Relaxed structures: In0.5Ga0.5As0.9375Sb0.0625/Al0.5625Ga0.4375As0.375Sb0.625 on InP(001)

Each layer is strained to the substrate's lattice, and an alloy is one quasirandom cell.

A superlattice of the two layers (Al15As30Ga19In14Sb18), relaxed in r2SCAN:
96
Lattice="8.3226 0 0 0 8.3226 0 0 0 35.8041" pbc="T T T"
Ga 4.101 4.194 0.743
In 0.041 4.187 0.83
In 4.138 8.304 0.831
In 0.028 8.297 0.875
As 6.108 4.174 2.164
As 2.201 4.255 2.305
As 2.094 8.22 2.447
As 6.234 8.321 2.357
In 2.107 2.118 3.827
In 6.198 2.144 3.809
Ga 2.129 6.195 3.82
In 6.196 6.187 3.827
As 0.107 6.126 5.216
As 8.31 2.192 5.336
As 4.052 6.233 5.342
As 4.157 2.08 5.414
Ga 0.038 4.198 6.72
Ga 4.125 4.166 6.705
In 0.03 8.284 6.723
Ga 4.119 8.31 6.712
As 6.224 4.243 8
As 2.1 4.148 8.113
As 6.114 8.234 8.108
As 2.199 0.019 8.22
Ga 2.197 6.206 9.475
Ga 6.104 6.199 9.451
Ga 2.126 2.124 9.561
In 6.21 2.115 9.551
Sb 8.305 6.243 10.831
As 0.112 2.088 10.945
As 4.158 6.127 10.947
As 4.059 2.197 11.064
In 4.129 8.289 12.443
In 0.053 0.048 12.544
Ga 4.128 4.197 12.49
In 0.023 4.122 12.554
As 6.124 4.147 13.934
As 6.224 0.025 13.977
As 2.189 4.267 14.015
As 2.121 8.222 14.101
In 2.129 2.106 15.494
In 6.192 2.087 15.54
Ga 2.112 6.221 15.506
In 6.225 6.245 15.494
As 0.109 6.243 16.948
As 0.022 2.078 17.037
As 4.063 6.253 16.995
As 4.137 2.075 17.129
Al 0.034 4.182 18.305
Ga 4.131 4.198 18.371
Al 0.106 8.302 18.357
Al 4.055 8.294 18.405
As 2.074 8.306 19.847
Sb 2.075 4.169 19.938
Sb 6.251 4.185 19.871
Sb 6.249 8.297 19.858
Al 2.093 1.933 21.336
Al 6.23 2.076 21.428
Ga 2.086 6.366 21.362
Al 6.233 6.245 21.471
Sb 0.034 2.037 22.94
Sb 4.127 2.044 22.998
Sb 0.042 6.285 22.963
Sb 4.117 6.275 23.01
Ga 0.112 4.156 24.438
Ga 4.038 4.157 24.534
Al 0.008 0.007 24.585
Ga 4.157 0.002 24.626
Sb 6.28 4.162 25.937
As 2.054 0.003 25.955
As 6.278 0 25.952
As 2.029 4.158 25.952
Ga 2.002 2.076 27.313
Ga 2.002 6.246 27.313
Al 6.359 1.965 27.404
Al 6.361 6.358 27.402
As 0.048 2.034 28.816
Sb 4.136 2.045 28.816
As 0.045 6.288 28.82
Sb 4.141 6.278 28.817
Al 0.012 4.16 30.102
Al 0.11 0.002 30.264
Ga 4.161 4.161 30.302
Al 4.016 0.001 30.438
Sb 6.259 0.019 31.802
Sb 6.295 4.145 31.767
Sb 2.037 4.155 31.773
As 2.026 8.315 31.839
Al 2.065 1.988 33.277
Al 6.238 6.231 33.339
Ga 2.06 6.305 33.271
Al 6.241 2.094 33.405
Sb 0.039 2.061 34.907
Sb 4.106 2.14 34.929
Sb 4.124 6.195 34.873
Sb 0.013 6.262 34.852
